Relaxed structures from a DFT study of Ga on Ge's site at the perfect screw dislocation in Ge (Fd-3m)

They can include metastable forms and reference structures, such as a clean host or a free molecule. Learned potentials proposed many of the starting structures, and made any amorphous part.

The defect in the dipole's cell (GaGe575, charge -1), relaxed in r2SCAN:
576
Lattice="21.2816 -19.7002 2.0054 20.7081 19.7002 -2.014 0 0 16.0607" pbc="T T T"
Ge 30.173 10.249 -1.003
Ge 27.838 9.477 -0.773
Ge 13.868 6.905 -0.66
Ge 13.872 9.363 -0.726
Ge 25.524 6.193 -0.56
Ge 16.189 10.208 -0.584
Ge 23.175 10.287 -0.566
Ge 16.185 12.669 -0.551
Ge 25.487 13.591 -0.606
Ge 18.555 6.138 -0.488
Ge 20.869 6.983 -0.478
Ge 20.857 9.443 -0.523
Ge 23.166 12.748 -0.514
Ge 18.501 13.51 -0.472
Ge 18.588 3.681 -0.343
Ge 18.475 15.969 -0.336
Ge 20.781 16.823 -0.312
Ge 20.718 19.279 -0.056
Ge 14.191 -0.475 0.048
Ge 16.448 0.379 -0.034
Ge 40.81 0.404 0.002
Ge 5.838 0.472 0.084
Ge 30.078 0.526 0.307
Ge 25.76 -3.66 0.409
Ge 14.116 -2.94 0.373
Ge 5.715 2.921 0.373
Ge 36.074 3.634 0.403
Ge 28.075 -2.805 0.547
Ge 33.774 2.751 0.532
Ge 8.048 3.671 0.628
Ge 11.826 -6.298 0.747
Ge 11.837 -3.877 0.667
Ge 8.047 6.15 0.731
Ge 30.465 -6.968 0.867
Ge 31.351 6.967 0.88
Ge 10.362 9.421 1.009
Ge 31.359 9.428 0.953
Ge 9.473 -6.99 1.084
Ge 10.362 6.954 1.09
Ge 32.782 -6.169 1.23
Ge 28.995 6.282 1.221
Ge 12.7 10.191 1.237
Ge 32.772 -3.695 1.306
Ge 28.986 3.864 1.298
Ge 26.677 10.29 1.286
Ge 26.674 12.758 1.347
Ge 7.064 -2.775 1.439
Ge 12.754 2.798 1.404
Ge 15.052 6.106 1.397
Ge 17.362 9.402 1.441
Ge 24.35 9.472 1.423
Ge 15.013 13.486 1.446
Ge 15.072 3.645 1.549
Ge 22.042 6.168 1.538
Ge 17.372 6.943 1.492
Ge 24.358 7.012 1.458
Ge 19.68 10.245 1.484
Ge 19.668 12.704 1.529
Ge 21.982 13.547 1.519
Ge 4.749 -3.641 1.563
Ge 35.102 -2.931 1.584
Ge 26.708 2.921 1.593
Ge 10.755 -0.568 1.672
Ge 19.761 2.857 1.702
Ge 22.068 3.708 1.677
Ge 21.949 16.005 1.664
Ge 34.999 -0.475 1.868
Ge 26.616 0.457 1.921
Ge 17.541 -0.455 2.035
Ge 24.364 -0.398 2
Ge 2.292 0.439 1.987
Ge 12.972 0.369 1.963
Ge 19.842 0.402 1.981
Ge 37.312 0.373 1.992
Ge 6.975 -0.34 2.115
Ge 20.039 -16.84 2.274
Ge 22.344 -15.984 2.296
Ge 22.238 -3.699 2.303
Ge 17.596 -2.912 2.277
Ge 24.543 -2.844 2.345
Ge 22.321 -13.526 2.433
Ge 19.957 -7 2.438
Ge 22.27 -6.156 2.448
Ge 15.288 -3.757 2.382
Ge 37.258 2.824 2.355
Ge 4.544 3.741 2.386
Ge 17.659 -12.761 2.476
Ge 24.636 -12.684 2.509
Ge 17.651 -10.302 2.528
Ge 24.636 -10.223 2.543
Ge 19.968 -9.459 2.483
Ge 15.301 -6.214 2.523
Ge 15.342 -13.603 2.57
Ge 26.959 -6.918 2.618
Ge 10.626 -2.894 2.613
Ge 12.985 -9.499 2.736
Ge 26.952 -9.377 2.684
Ge 12.989 -7.048 2.741
Ge 29.312 -3.644 2.684
Ge 32.551 3.64 2.658
Ge 29.296 -6.119 2.809
Ge 9.202 3.007 2.762
Ge 32.544 6.107 2.807
Ge 30.082 0.604 2.919
Ge 9.104 0.597 3.046
Ge 30.175 10.265 3.019
Ge 33.983 -7.057 3.233
Ge 8.299 -6.131 3.163
Ge 30.195 3.01 3.219
Ge 11.551 6.114 3.169
Ge 8.316 -3.656 3.282
Ge 31.629 -2.887 3.341
Ge 11.553 3.643 3.314
Ge 27.842 7.026 3.29
Ge 13.866 9.396 3.298
Ge 27.843 9.483 3.276
Ge 13.875 6.931 3.363
Ge 16.191 10.216 3.432
Ge 23.172 10.278 3.447
Ge 25.484 13.578 3.396
Ge 18.547 6.13 3.524
Ge 25.521 6.203 3.465
Ge 20.863 6.976 3.533
Ge 20.854 9.436 3.489
Ge 16.181 12.675 3.465
Ge 23.165 12.738 3.497
Ge 18.496 13.517 3.545
Ge 36.278 -3.754 3.585
Ge 3.545 -2.837 3.632
Ge 16.264 2.817 3.617
Ge 25.539 3.745 3.592
Ge 38.588 -2.911 3.695
Ge 23.234 2.894 3.709
Ge 18.576 3.67 3.669
Ge 18.469 15.977 3.684
Ge 20.776 16.827 3.708
Ge 38.542 -0.452 3.94
Ge 27.963 -0.335 3.868
Ge 3.38 -0.392 3.984
Ge 20.998 -0.422 4.024
Ge 16.309 0.37 3.988
Ge 23.278 0.439 3.994
Ge 33.97 0.371 4.006
Ge 40.841 0.402 3.993
Ge 20.699 19.281 3.99
Ge 13.99 -0.491 4.098
Ge 5.638 0.459 4.066
Ge 23.522 -16.807 4.276
Ge 18.862 -16.028 4.32
Ge 18.765 -3.732 4.303
Ge 21.07 -2.877 4.278
Ge 31.746 -0.56 4.287
Ge 18.79 -6.19 4.44
Ge 25.746 -3.638 4.42
Ge 14.113 -2.939 4.387
Ge 5.713 2.923 4.39
Ge 36.066 3.643 4.429
Ge 18.834 -13.567 4.462
Ge 25.809 -13.501 4.52
Ge 21.15 -12.72 4.452
Ge 21.143 -10.259 4.494
Ge 23.462 -9.416 4.535
Ge 16.476 -7.031 4.518
Ge 23.456 -6.953 4.482
Ge 28.062 -2.773 4.536
Ge 14.165 -12.788 4.626
Ge 16.48 -9.49 4.552
Ge 25.775 -6.106 4.578
Ge 11.78 -3.689 4.643
Ge 33.746 2.798 4.572
Ge 28.13 -12.685 4.694
Ge 14.165 -10.333 4.694
Ge 28.131 -10.227 4.707
Ge 11.781 -6.169 4.749
Ge 7.993 3.86 4.684
Ge 8.002 6.28 4.762
Ge 30.468 -6.98 4.888
Ge 31.356 6.951 4.884
Ge 30.46 -9.442 4.962
Ge 10.366 9.431 5.024
Ge 31.355 9.416 4.963
Ge 9.466 -6.969 5.111
Ge 10.357 6.97 5.098
Ge 32.824 -6.292 5.223
Ge 29.038 6.155 5.246
Ge 32.828 -3.87 5.295
Ge 29.043 3.679 5.346
Ge 12.695 10.213 5.279
Ge 26.658 10.318 5.302
Ge 7.075 -2.817 5.42
Ge 15.052 6.088 5.41
Ge 24.343 9.473 5.441
Ge 26.657 12.773 5.369
Ge 12.765 2.759 5.451
Ge 17.371 6.937 5.508
Ge 24.347 7.014 5.476
Ge 17.363 9.4 5.455
Ge 19.683 10.243 5.498
Ge 19.673 12.704 5.54
Ge 15.015 13.488 5.469
Ge 21.99 13.55 5.531
Ge 4.756 -3.662 5.564
Ge 35.11 -2.938 5.598
Ge 26.71 2.922 5.605
Ge 15.082 3.621 5.569
Ge 22.033 6.172 5.553
Ge 9.074 0.55 5.688
Ge 19.753 2.858 5.714
Ge 22.058 3.714 5.69
Ge 21.961 16.011 5.674
Ge 35.18 -0.473 5.926
Ge 26.826 0.472 5.894
Ge 17.533 -0.458 6.002
Ge 6.858 -0.388 5.979
Ge 24.508 -0.387 6.004
Ge 19.815 0.403 5.972
Ge 37.441 0.373 6.008
Ge 12.855 0.324 6.128
Ge 2.291 0.436 6.057
Ge 20.048 -16.844 6.285
Ge 22.353 -15.994 6.308
Ge 22.249 -3.688 6.322
Ge 17.587 -2.912 6.284
Ge 22.329 -13.534 6.446
Ge 15.283 -3.762 6.401
Ge 24.56 -2.835 6.373
Ge 37.276 2.818 6.362
Ge 4.542 3.741 6.4
Ge 17.657 -12.756 6.495
Ge 24.643 -12.69 6.525
Ge 17.651 -10.296 6.545
Ge 19.969 -9.454 6.502
Ge 19.962 -6.994 6.458
Ge 15.3 -6.22 6.53
Ge 22.278 -6.148 6.466
Ge 15.339 -13.597 6.597
Ge 24.635 -10.231 6.558
Ge 26.953 -6.948 6.626
Ge 9.203 2.874 6.629
Ge 12.978 -9.498 6.72
Ge 26.961 -9.414 6.692
Ge 12.979 -7.038 6.705
Ge 29.271 -3.656 6.674
Ge 32.508 3.634 6.711
Ge 29.276 -6.128 6.819
Ge 10.627 -3.022 6.777
Ge 32.522 6.109 6.831
Ge 31.716 -0.61 6.93
Ge 30.172 10.251 7.029
Ge 10.726 -0.612 7.062
Ge 8.278 -6.127 7.189
Ge 31.624 -3.021 7.221
Ge 11.53 6.11 7.176
Ge 33.975 -7.029 7.297
Ge 8.276 -3.657 7.332
Ge 11.513 3.636 7.297
Ge 27.834 7.031 7.254
Ge 13.873 9.361 7.302
Ge 27.837 9.481 7.259
Ge 30.193 2.877 7.372
Ge 13.869 6.903 7.369
Ge 16.189 10.208 7.446
Ge 25.487 13.592 7.426
Ge 18.554 6.139 7.543
Ge 25.522 6.195 7.471
Ge 20.857 9.444 7.509
Ge 23.175 10.287 7.465
Ge 16.185 12.67 7.481
Ge 23.166 12.749 7.517
Ge 36.275 -3.755 7.605
Ge 3.567 -2.841 7.637
Ge 16.282 2.825 7.644
Ge 25.537 3.738 7.61
Ge 20.869 6.984 7.554
Ge 18.501 13.509 7.558
Ge 38.581 -2.91 7.72
Ge 23.229 2.893 7.715
Ge 18.587 3.681 7.689
Ge 18.475 15.968 7.696
Ge 20.781 16.823 7.717
Ge 33.846 0.316 7.883
Ge 38.53 -0.456 8.005
Ge 3.523 -0.392 8.007
Ge 20.98 -0.421 8.011
Ge 27.851 -0.385 8.024
Ge 16.447 0.379 7.999
Ge 23.281 0.435 7.958
Ge 40.813 0.403 8.033
Ge 20.719 19.278 7.974
Ge 14.19 -0.475 8.08
Ge 5.84 0.472 8.115
Ge 23.516 -16.805 8.303
Ge 18.872 -16.023 8.329
Ge 18.757 -3.727 8.314
Ge 21.063 -2.876 8.29
Ge 30.067 0.554 8.31
Ge 25.755 -3.661 8.44
Ge 14.115 -2.939 8.404
Ge 5.716 2.921 8.403
Ge 36.069 3.619 8.432
Ge 18.84 -13.566 8.474
Ge 25.811 -13.501 8.544
Ge 21.154 -12.721 8.462
Ge 21.145 -10.262 8.507
Ge 23.461 -9.419 8.549
Ge 16.466 -7.032 8.535
Ge 23.454 -6.96 8.498
Ge 18.782 -6.187 8.454
Ge 14.147 -12.778 8.646
Ge 16.473 -9.491 8.569
Ge 25.774 -6.123 8.592
Ge 28.073 -2.814 8.588
Ge 33.754 2.752 8.557
Ge 14.145 -10.309 8.707
Ge 11.836 -3.877 8.698
Ge 8.049 3.671 8.658
Ge 28.124 -12.663 8.761
Ge 28.128 -10.209 8.754
Ge 11.826 -6.297 8.778
Ge 8.047 6.151 8.761
Ge 30.464 -6.967 8.9
Ge 31.351 6.966 8.912
Ge 30.465 -9.435 8.979
Ge 10.361 9.422 9.039
Ge 31.358 9.428 8.983
Ge 9.472 -6.988 9.115
Ge 10.362 6.954 9.119
Ge 28.996 6.275 9.247
Ge 32.779 -6.164 9.254
Ge 28.99 3.855 9.326
Ge 12.699 10.192 9.262
Ge 26.677 10.29 9.319
Ge 32.769 -3.685 9.361
Ge 12.754 2.798 9.434
Ge 15.051 6.107 9.428
Ge 26.674 12.758 9.379
Ge 7.064 -2.775 9.47
Ge 17.372 6.944 9.522
Ge 24.358 7.012 9.49
Ge 17.362 9.403 9.471
Ge 24.35 9.472 9.455
Ge 19.679 10.245 9.515
Ge 15.011 13.489 9.476
Ge 21.981 13.548 9.55
Ge 4.749 -3.64 9.594
Ge 35.104 -2.935 9.618
Ge 26.709 2.918 9.619
Ge 15.072 3.645 9.58
Ge 22.042 6.168 9.569
Ge 19.667 12.704 9.56
Ge 10.755 -0.568 9.704
Ge 19.762 2.857 9.733
Ge 22.069 3.708 9.709
Ge 21.948 16.005 9.694
Ge 34.979 -0.487 9.922
Ge 26.639 0.454 9.946
Ge 24.379 -0.397 10.025
Ge 2.293 0.439 10.017
Ge 12.971 0.37 9.994
Ge 19.843 0.403 10.014
Ge 37.299 0.369 10.016
Ge 17.542 -0.455 10.067
Ge 6.975 -0.34 10.146
Ge 20.038 -16.841 10.306
Ge 22.344 -15.985 10.327
Ge 22.24 -3.699 10.333
Ge 17.596 -2.912 10.308
Ge 15.288 -3.757 10.413
Ge 24.545 -2.844 10.379
Ge 37.251 2.818 10.39
Ge 4.544 3.74 10.417
Ge 22.321 -13.526 10.463
Ge 17.654 -12.769 10.507
Ge 24.636 -12.685 10.54
Ge 19.965 -9.462 10.514
Ge 19.956 -7.002 10.469
Ge 22.27 -6.157 10.479
Ge 15.333 -13.612 10.6
Ge 17.647 -10.307 10.559
Ge 24.635 -10.224 10.574
Ge 26.959 -6.92 10.65
Ge 15.301 -6.214 10.553
Ge 10.625 -2.893 10.644
Ge 26.952 -9.378 10.714
Ge 29.32 -3.647 10.723
Ge 32.547 3.632 10.7
Ge 12.985 -9.5 10.767
Ge 12.988 -7.049 10.772
Ge 29.296 -6.12 10.843
Ge 9.201 3.007 10.793
Ge 32.544 6.102 10.837
Ge 30.124 0.58 10.938
Ge 30.175 10.263 11.05
Ge 9.104 0.597 11.078
Ge 8.299 -6.131 11.195
Ge 30.195 2.99 11.244
Ge 11.55 6.115 11.199
Ge 33.983 -7.057 11.258
Ge 8.315 -3.656 11.314
Ge 11.553 3.644 11.344
Ge 27.847 7.017 11.32
Ge 13.864 9.399 11.327
Ge 27.844 9.477 11.305
Ge 31.627 -2.868 11.384
Ge 13.874 6.934 11.393
Ge 25.483 13.578 11.427
Ge 25.524 6.199 11.494
Ge 20.854 9.436 11.52
Ge 16.19 10.217 11.462
Ge 23.172 10.278 11.478
Ge 16.178 12.676 11.496
Ge 23.164 12.739 11.528
Ge 36.274 -3.752 11.626
Ge 16.264 2.817 11.648
Ge 25.544 3.741 11.623
Ge 18.547 6.131 11.555
Ge 20.863 6.977 11.564
Ge 18.494 13.518 11.575
Ge 38.585 -2.911 11.725
Ge 3.544 -2.837 11.663
Ge 23.239 2.892 11.739
Ge 18.577 3.671 11.699
Ge 18.467 15.979 11.715
Ge 20.774 16.827 11.738
Ge 27.986 -0.339 11.893
Ge 38.535 -0.453 11.968
Ge 3.379 -0.392 12.015
Ge 16.309 0.371 12.019
Ge 23.291 0.437 12.022
Ge 40.836 0.4 12.019
Ge 20.694 19.281 12.018
Ge 13.99 -0.491 12.129
Ge 21.008 -0.422 12.052
Ge 33.934 0.343 12.053
Ge 5.638 0.459 12.097
Ge 23.522 -16.808 12.306
Ge 18.857 -16.031 12.35
Ge 18.766 -3.733 12.333
Ge 21.072 -2.877 12.309
Ge 14.113 -2.939 12.418
Ge 31.709 -0.57 12.382
Ge 5.713 2.922 12.42
Ge 18.831 -13.57 12.493
Ge 25.808 -13.503 12.55
Ge 21.148 -12.722 12.482
Ge 21.141 -10.261 12.524
Ge 16.476 -7.032 12.548
Ge 23.456 -6.954 12.512
Ge 18.79 -6.191 12.47
Ge 25.753 -3.638 12.452
Ge 36.055 3.634 12.464
Ge 16.479 -9.492 12.583
Ge 23.46 -9.417 12.565
Ge 25.775 -6.107 12.61
Ge 28.071 -2.778 12.576
Ge 33.738 2.778 12.614
Ge 14.164 -12.793 12.658
Ge 28.129 -12.686 12.724
Ge 14.164 -10.337 12.724
Ge 28.131 -10.229 12.738
Ge 11.78 -3.69 12.674
Ge 7.992 3.86 12.714
Ge 11.781 -6.169 12.779
Ge 8.002 6.28 12.792
Ge 30.468 -6.982 12.921
Ge 31.358 6.944 12.917
Ge 30.459 -9.443 12.993
Ge 31.356 9.412 12.993
Ge 9.466 -6.97 13.141
Ge 10.357 6.97 13.128
Ge 10.365 9.431 13.055
Ge 32.826 -6.296 13.248
Ge 32.824 -3.882 13.33
Ge 29.043 6.142 13.275
Ge 12.695 10.214 13.31
Ge 26.659 10.314 13.331
Ge 29.051 3.662 13.386
Ge 15.051 6.091 13.44
Ge 26.657 12.77 13.398
Ge 7.074 -2.817 13.451
Ge 12.765 2.76 13.481
Ge 17.371 6.937 13.538
Ge 24.349 7.011 13.505
Ge 17.362 9.4 13.485
Ge 24.344 9.471 13.471
Ge 19.682 10.243 13.528
Ge 15.013 13.489 13.5
Ge 4.755 -3.661 13.595
Ge 35.1 -2.929 13.634
Ge 26.715 2.918 13.636
Ge 15.081 3.623 13.599
Ge 22.035 6.171 13.582
Ge 19.672 12.705 13.57
Ge 21.989 13.551 13.561
Ge 9.073 0.55 13.719
Ge 19.755 2.858 13.743
Ge 22.061 3.712 13.719
Ge 21.96 16.011 13.704
Ge 26.844 0.47 13.927
Ge 17.536 -0.458 14.031
Ge 35.166 -0.463 13.984
Ge 6.857 -0.388 14.01
Ge 24.523 -0.389 14.033
Ge 19.819 0.402 14
Ge 37.432 0.37 14.034
Ge 2.287 0.436 14.086
Ge 12.854 0.325 14.158
Ge 20.045 -16.846 14.315
Ge 22.35 -15.996 14.337
Ge 17.588 -2.912 14.313
Ge 15.283 -3.762 14.431
Ge 22.252 -3.688 14.352
Ge 24.565 -2.836 14.403
Ge 37.274 2.816 14.395
Ge 4.54 3.74 14.43
Ge 22.326 -13.536 14.476
Ge 17.654 -12.76 14.526
Ge 19.968 -9.455 14.532
Ge 19.962 -6.995 14.488
Ge 22.278 -6.149 14.496
Ge 15.336 -13.604 14.63
Ge 24.64 -12.693 14.554
Ge 17.651 -10.299 14.576
Ge 24.632 -10.235 14.588
Ge 15.301 -6.22 14.56
Ge 26.956 -9.42 14.722
Ge 12.979 -7.039 14.735
Ge 26.95 -6.956 14.656
Ge 29.287 -3.667 14.709
Ge 9.202 2.874 14.66
Ge 12.978 -9.5 14.75
Ge 10.627 -3.022 14.807
Ge 32.5 3.623 14.756
Ge 29.268 -6.132 14.85
Ge 32.523 6.099 14.864
Ga 31.708 -0.619 14.995
Ge 10.726 -0.613 15.092
Ge 8.278 -6.128 15.22
Ge 31.631 -3.01 15.242
Ge 11.53 6.11 15.206
Ge 33.974 -7.029 15.327
Ge 11.513 3.636 15.327
Ge 27.837 7.026 15.283
Ge 8.276 -3.658 15.362
Ge 30.183 2.854 15.425
Ge 36.273 -3.754 15.632
Ge 25.539 3.735 15.64
Ge 3.566 -2.84 15.668
Ge 16.283 2.825 15.674
Ge 23.23 2.891 15.745
Ge 38.579 -2.909 15.751
Ge 33.812 0.317 15.942
Ge 38.528 -0.454 16.032
Ge 3.52 -0.392 16.037
Ge 20.982 -0.422 16.039
Ge 23.284 0.434 15.985
Ge 27.851 -0.367 16.076
Ge 23.514 -16.806 16.332
Ge 18.758 -3.727 16.344
Ge 21.064 -2.876 16.319
Ge 18.868 -16.024 16.359
Ge 18.84 -13.566 16.504
Ge 21.153 -12.721 16.492
Ge 21.145 -10.262 16.537
Ge 23.454 -6.96 16.529
Ge 18.782 -6.187 16.484
Ge 25.81 -13.502 16.574
Ge 16.473 -9.491 16.599
Ge 23.461 -9.419 16.579
Ge 16.467 -7.032 16.565
Ge 25.774 -6.123 16.621
Ge 14.146 -12.78 16.678
Ge 14.146 -10.311 16.737
Ge 28.123 -12.664 16.792
Ge 28.127 -10.211 16.784
Ge 30.464 -9.435 17.011
